Relaxed point defects in Ca3Ga7Au4 (Immm)

Each is one defect in a periodic cell, named by the atoms that it adds and removes. Nearby atoms may have rearranged, and its site needn't be the most stable one. Unless it was free, the lattice is the bulk crystal's, which may come from another functional.

One interstitial H atom (Au12Ca9Ga21H), relaxed in r2SCAN with the lattice free:
43
Lattice="0 -9.946 0.0011 6.4935 -4.9722 -6.4664 6.4935 4.9722 6.4664" pbc="T T T"
Ga 6.472 -7.61 -4.932
Ga 6.472 -12.053 -4.645
Ca 4.373 -9.878 -3.878
Ca 8.572 -9.878 -3.878
H 6.472 -8.814 -3.747
Ca 6.472 -4.959 -2.582
Au 2.157 -11.337 -2.067
Au 10.787 -11.337 -2.067
Au 2.155 -8.538 -2.073
Au 10.789 -8.538 -2.073
Au 6.472 -11.385 -2.041
Au 6.472 -8.597 -1.797
Ga 4.315 -7.104 -1.81
Ga 8.629 -7.104 -1.81
Ga 4.309 -2.829 -1.815
Ga 8.636 -2.829 -1.815
Ca 12.966 -9.869 0.004
Ga 2.161 -6.944 -0.002
Ga 10.784 -6.944 -0.002
Ga 4.294 -4.963 0.012
Ga 8.65 -4.963 0.012
Ga 2.197 -2.973 0.004
Ga 6.472 -3.006 0.03
Ga 10.748 -2.973 0.004
Ca 4.29 0.012 0.028
Ca 8.654 0.012 0.028
Ga 6.472 -6.845 0.055
Ga 4.291 -7.071 1.827
Ga 8.653 -7.071 1.827
Ga 4.318 -2.805 1.831
Ga 8.626 -2.805 1.831
Au 2.176 -1.375 2.102
Au 6.472 -1.352 2.064
Au 10.769 -1.375 2.102
Au 2.143 1.434 2.075
Au 10.801 1.434 2.075
Au 6.472 1.458 2.094
Ca 6.472 -4.948 2.605
Ca 4.314 0.019 3.896
Ca 8.63 0.019 3.896
Ga 6.472 -2.165 4.621
Ga 6.472 2.173 4.703
Ga 6.472 -0.08 6.393
